Relaxed point defects in HfCu2O3 (Cm)

Each is one defect in a periodic cell, named by the atoms that it adds and removes. Nearby atoms may have rearranged, and its site needn't be the most stable one. Unless it was free, the lattice is the bulk crystal's, which may come from another functional.

Hf in place of one O atom (Cu20Hf11O29, charge +4), loosely relaxed in r2SCAN:
60
Lattice="-7.5083 0 5.9505 0 9.862 0 -6.4907 4.931 -5.85" pbc="T T T"
O -7.103 9.831 -4.798
O -7.412 12.884 -4.795
O -7.424 6.743 -4.747
Cu -6.898 4.882 -4.543
Cu -5.463 9.914 -3.517
Cu -4.716 4.844 -2.989
Cu -4.319 7.869 -3.011
Cu -7.76 9.786 -2.958
Cu -4.284 11.863 -3.021
Cu -10.149 4.951 -2.902
Cu -7.477 6.783 -2.888
Cu -10.239 11.568 -2.851
Cu -7.309 12.76 -2.95
Cu -10.195 7.968 -2.77
O -1.63 6.892 -1.279
O -1.625 2.94 -1.201
O -5.039 4.879 -1.181
O -4.423 7.755 -1.187
O -2.221 9.817 -1.189
O -4.371 11.906 -1.184
O -10.471 4.942 -1.078
O -7.32 6.86 -1.064
O -7.847 9.8 -1.083
O -7.23 12.719 -1.125
O -10.206 11.437 -0.968
O -10.169 8.105 -0.846
Hf -2.76 1.566 -0.078
Hf -5.549 6.478 -0.058
Hf -2.766 8.177 -0.11
Hf -5.537 3.274 -0.044
Hf -11.095 9.821 0.008
Hf -8.238 11.49 0.048
Hf -11.103 13.192 -0.006
Hf -11.16 6.43 0.094
Hf -8.206 8.206 0.085
O -9.307 3.12 1.046
O -6.328 4.878 1.114
O -3.753 6.708 1.127
O -6.458 8.063 1.11
O -12.019 8.208 1.101
O -9.312 9.846 1.089
O -3.462 9.808 1.09
O -11.97 11.442 1.08
O -3.772 3.002 1.189
O -11.876 4.839 1.151
Cu -8.452 5.277 1.212
O -6.533 11.63 1.163
Cu -3.26 4.847 1.25
Cu -5.576 9.861 1.281
Cu -9.307 6.861 2.696
Cu -9.243 3.097 2.908
Cu -9.517 9.76 2.941
Cu -6.382 1.841 3.015
Cu -6.402 4.871 2.979
Cu -6.417 7.92 2.955
O -6.293 7.831 4.785
O -6.295 1.917 4.856
O -6.469 4.876 4.887
Hf -7.546 6.585 5.76
Hf -7.532 3.205 5.854

Hf in place of one O atom (Cu20Hf11O29, charge +6), loosely relaxed in r2SCAN:
60
Lattice="-7.5083 0 5.9505 0 9.862 0 -6.4907 4.931 -5.85" pbc="T T T"
Hf -6.406 11.468 -5.769
O -7.574 12.892 -4.814
Cu -6.311 4.51 -4.652
O -7.262 6.615 -4.707
Cu -4.381 5.187 -3.052
Cu -7.791 9.803 -3.118
Cu -7.439 12.836 -2.953
Cu -4.572 7.778 -2.931
Cu -10.181 11.768 -2.898
Cu -4.574 12.652 -2.902
Cu -10.138 14.686 -2.876
Cu -7.3 6.685 -2.849
O -4.271 4.159 -1.408
O -7.855 9.865 -1.266
O -10.078 7.866 -1.227
O -2.34 9.844 -1.198
O -7.143 12.791 -1.154
O -1.696 2.798 -1.095
O -10.523 4.846 -1.101
O -1.78 6.72 -1.145
O -4.526 7.603 -1.12
O -10.082 11.821 -1.09
Hf -2.27 4.739 -1.041
O -7.265 6.87 -1.031
Hf -11.119 6.518 -0.141
Hf -2.87 8.178 -0.125
Hf -8.469 8.311 -0.115
Hf -8.373 11.436 -0.089
Hf -11.172 13.119 -0.023
Hf -5.678 3.327 0.091
Hf -13.798 8.129 0.141
Hf -2.499 1.39 0.246
Hf -5.767 6.759 0.253
O -1.167 4.805 0.824
O -3.761 2.886 0.92
O -11.974 4.996 1.031
O -6.245 4.93 1.08
O -3.803 6.689 1.118
O -9.408 6.769 1.103
O -3.524 9.716 1.13
O -9.082 9.884 1.111
O -6.542 11.647 1.076
O -9.391 3.044 1.161
O -12.062 8.059 1.182
O -6.696 8.225 1.19
Cu -5.54 9.916 1.269
Cu -3.457 4.818 1.433
Cu -11.666 9.91 1.382
O -12.214 11.717 1.369
Cu -9.042 4.9 1.49
Cu -3.694 2.762 2.812
Cu -6.484 1.88 2.918
Cu -6.87 4.878 2.888
Cu -9.382 6.913 2.944
Cu -9.435 9.852 2.931
Cu -9.23 2.711 2.971
Cu -6.581 8.015 3.021
O -6.378 2.022 4.734
O -7.464 4.843 4.677
O -6.415 7.715 4.815

Hf in place of one O atom (Cu20Hf11O29, charge +3, atomic moments summing to 0.8 μB), loosely relaxed in r2SCAN:
60
Lattice="-7.5083 0 5.9505 0 9.862 0 -6.4907 4.931 -5.85" pbc="T T T"
O -7.415 6.744 -4.781
O -6.984 9.822 -4.802
O -7.4 12.89 -4.8
Cu -6.836 4.886 -4.578
Cu -5.205 9.786 -3.313
Cu -4.713 4.867 -2.989
Cu -4.272 7.663 -3.026
Cu -7.603 9.832 -3.016
Cu -4.338 11.926 -3.013
Cu -7.302 12.827 -2.95
Cu -10.094 4.921 -2.897
Cu -7.4 6.767 -2.922
Cu -10.307 11.531 -2.802
Cu -10.273 8.004 -2.734
O -1.617 6.893 -1.259
O -4.382 2.085 -1.157
O -1.635 2.944 -1.213
O -5.053 4.889 -1.167
O -4.386 7.696 -1.171
O -7.81 9.821 -1.159
O -2.266 9.827 -1.181
O -10.428 4.922 -1.094
O -7.285 6.866 -1.099
O -7.254 12.768 -1.126
O -10.256 11.376 -0.918
O -10.195 8.139 -0.805
Hf -2.757 1.581 -0.082
Hf -2.739 8.181 -0.109
Hf -5.559 3.281 -0.027
Hf -11.167 6.42 0.03
Hf -5.543 6.498 -0.032
Hf -8.214 8.241 0.002
Hf -8.277 11.486 0.003
Hf -11.114 13.175 -0.04
Hf -11.128 9.817 0.31
O -9.36 3.041 1.048
O -12.076 11.619 1.05
O -11.88 4.844 1.132
O -6.339 4.894 1.143
O -12.101 8.018 1.067
O -6.482 8.11 1.067
O -9.226 9.835 1.089
O -3.434 9.813 1.106
O -6.562 11.6 1.111
O -3.787 3.012 1.222
Cu -8.333 5.443 1.192
O -3.756 6.72 1.174
Cu -3.29 4.855 1.307
Cu -5.452 9.881 1.258
Cu -9.342 6.808 2.746
Cu -9.276 3.083 2.895
Cu -6.414 7.944 2.907
Cu -10.136 9.791 2.882
Cu -6.392 1.803 2.951
Cu -6.332 4.884 3.02
O -6.31 7.857 4.722
O -6.308 1.877 4.776
O -6.405 4.873 4.926
Hf -7.499 3.204 5.81
Hf -7.497 6.583 5.766

Hf in place of one O atom (Cu20Hf11O29, charge +1, atomic moments summing to 0.8 μB), loosely relaxed in r2SCAN:
60
Lattice="-7.5083 0 5.9505 0 9.862 0 -6.4907 4.931 -5.85" pbc="T T T"
O -7.469 6.856 -4.768
O -7.195 9.865 -4.784
O -7.443 12.905 -4.774
Cu -5.899 4.858 -4.504
Cu -4.049 4.936 -3.038
Cu -7.297 6.736 -2.979
Cu -4.488 7.978 -2.958
Cu -7.567 9.868 -2.996
Cu -4.488 11.74 -2.959
Cu -7.299 12.981 -2.977
O -4.861 4.937 -1.226
O -7.239 6.818 -1.179
O -7.835 9.861 -1.199
O -7.238 12.905 -1.178
O -1.666 2.914 -1.141
O -1.654 6.953 -1.133
O -10.115 7.693 -1.065
O -4.366 7.934 -1.132
O -1.611 9.867 -1.092
O -4.367 11.802 -1.135
O -10.109 12.013 -1.068
O -11.211 4.929 -1.015
Hf -5.524 3.339 -0.14
Hf -5.529 6.533 -0.137
Hf -8.331 8.191 -0.145
Hf -8.321 11.532 -0.141
Hf -2.743 1.631 0.056
Hf -2.742 8.234 0.053
Hf -11.158 13.128 0.249
Hf -11.168 6.586 0.259
O -6.612 1.909 1.03
O -6.619 7.959 1.025
O -9.104 9.867 1.032
O -3.765 3.075 1.139
O -6.101 4.936 1.084
O -3.753 6.791 1.135
O -3.353 9.861 1.134
O -12.19 11.591 1.149
O -9.321 2.972 1.168
O -9.331 6.909 1.181
O -12.203 8.124 1.15
Cu -11.082 9.849 1.29
Cu -3.27 4.932 1.435
Cu -9.428 4.938 1.699
Cu -6.619 9.863 1.978
Cu -6.437 2.215 2.895
Cu -6.568 4.94 2.869
Cu -6.425 7.644 2.888
Cu -9.194 9.884 2.919
Cu -4.263 9.863 2.87
Cu -9.346 2.889 3.012
Cu -3.773 2.894 2.977
Cu -9.366 6.983 3.024
Cu -3.766 6.962 2.974
Hf -7.022 9.852 4.603
O -6.954 4.931 4.683
O -6.438 1.943 4.8
O -6.427 7.908 4.797
Hf -7.542 3.368 5.893
Hf -7.53 6.491 5.897

Hf in place of one O atom (Cu20Hf11O29, charge +5, atomic moments summing to 0.7 μB), loosely relaxed in r2SCAN:
60
Lattice="-7.5083 0 5.9505 0 9.862 0 -6.4907 4.931 -5.85" pbc="T T T"
O -7.428 6.743 -4.763
O -7.086 9.845 -4.794
O -7.406 12.896 -4.784
Cu -6.862 4.89 -4.581
Cu -5.45 9.762 -3.474
Cu -4.703 4.898 -2.989
Cu -4.261 7.768 -3.025
Cu -7.765 9.897 -3.004
Cu -4.383 11.817 -3.012
Cu -10.093 4.933 -2.905
Cu -7.474 6.765 -2.904
Cu -7.353 12.848 -2.927
Cu -10.195 7.965 -2.773
Cu -10.25 11.574 -2.821
O -1.625 6.854 -1.25
O -1.669 2.978 -1.179
O -5.033 4.896 -1.174
O -4.4 7.74 -1.196
O -2.226 9.814 -1.197
O -4.406 11.88 -1.182
O -10.454 4.932 -1.094
O -7.31 6.849 -1.083
O -7.805 9.888 -1.135
O -7.272 12.817 -1.101
O -10.224 11.447 -0.934
O -10.167 8.115 -0.838
Hf -2.771 1.562 -0.084
Hf -5.525 3.285 -0.057
Hf -5.543 6.506 -0.058
Hf -2.749 8.17 -0.108
Hf -8.179 8.292 -0.051
Hf -11.238 6.451 -0.031
Hf -8.251 11.539 0.04
Hf -11.141 13.214 -0.017
Hf -11.101 9.845 0.091
O -9.348 3.145 1.078
O -11.855 4.897 1.143
O -6.519 8.092 1.099
O -12.011 8.17 1.097
O -9.274 9.846 1.082
O -3.447 9.804 1.088
O -11.993 11.474 1.089
O -6.541 11.622 1.131
O -3.779 3.008 1.188
O -6.293 4.912 1.151
O -3.768 6.732 1.155
Cu -8.285 4.898 1.282
Cu -3.308 4.864 1.272
Cu -5.489 9.848 1.258
Cu -9.138 6.666 2.767
Cu -9.332 3.115 2.943
Cu -6.514 7.938 2.945
Cu -9.505 9.741 2.934
Cu -6.431 1.813 2.972
Cu -6.336 4.897 3.023
O -6.375 1.906 4.809
O -6.314 7.858 4.774
O -6.441 4.877 4.92
Hf -7.529 6.591 5.79
Hf -7.568 3.232 5.858

Hf in place of one Cu atom (Cu19Hf11O30, charge +3), loosely relaxed in r2SCAN:
60
Lattice="-7.5083 0 5.9505 0 9.862 0 -6.4907 4.931 -5.85" pbc="T T T"
Hf -6.493 4.931 -5.821
O -7.378 6.555 -4.835
O -7.181 9.859 -4.785
O -7.378 13.169 -4.831
Cu -4.826 4.947 -3.001
Cu -7.327 6.736 -2.976
Cu -4.6 7.975 -3.011
Cu -7.572 9.875 -2.979
Cu -4.606 11.726 -3.01
Cu -7.321 12.99 -2.972
Cu -10.19 7.924 -2.904
Cu -10.202 11.784 -2.903
O -5.035 4.931 -1.178
O -4.484 7.912 -1.171
O -7.865 9.865 -1.161
O -4.482 11.806 -1.173
O -1.679 2.929 -1.114
O -10.652 4.935 -1.11
O -7.286 6.939 -1.148
O -1.675 6.926 -1.113
O -10.115 7.9 -1.084
O -10.11 11.831 -1.085
O -7.289 12.79 -1.144
O -1.817 9.858 -1.026
Hf -5.623 3.316 -0.08
Hf -5.627 6.544 -0.075
Hf -2.874 8.196 -0.051
Hf -2.874 1.66 -0.047
Hf -11.104 6.585 0.014
Hf -8.369 8.256 -0.043
Hf -8.368 11.472 -0.036
Hf -11.105 13.144 0.01
O -3.521 9.86 1.04
O -6.602 1.843 1.148
O -3.791 3.087 1.102
O -12.136 4.935 1.09
O -6.324 4.93 1.081
O -3.789 6.771 1.102
O -6.611 8.012 1.15
O -12.198 8.055 1.079
O -12.192 11.672 1.079
O -9.395 3.104 1.158
O -9.394 6.761 1.157
O -9.109 9.863 1.164
Cu -5.917 9.854 1.243
Cu -8.706 4.935 1.34
Cu -3.228 4.929 1.341
Cu -11.119 9.857 1.351
Cu -6.637 4.941 2.906
Cu -3.882 9.877 2.89
Cu -6.62 1.724 3.024
Cu -9.281 2.984 3.008
Cu -9.286 6.851 3.01
Cu -6.626 8.137 3.027
Cu -9.142 9.846 3.035
O -6.907 4.936 4.734
O -6.589 1.613 4.919
O -6.589 8.25 4.921
Hf -7.51 3.366 5.872
Hf -7.511 6.497 5.888
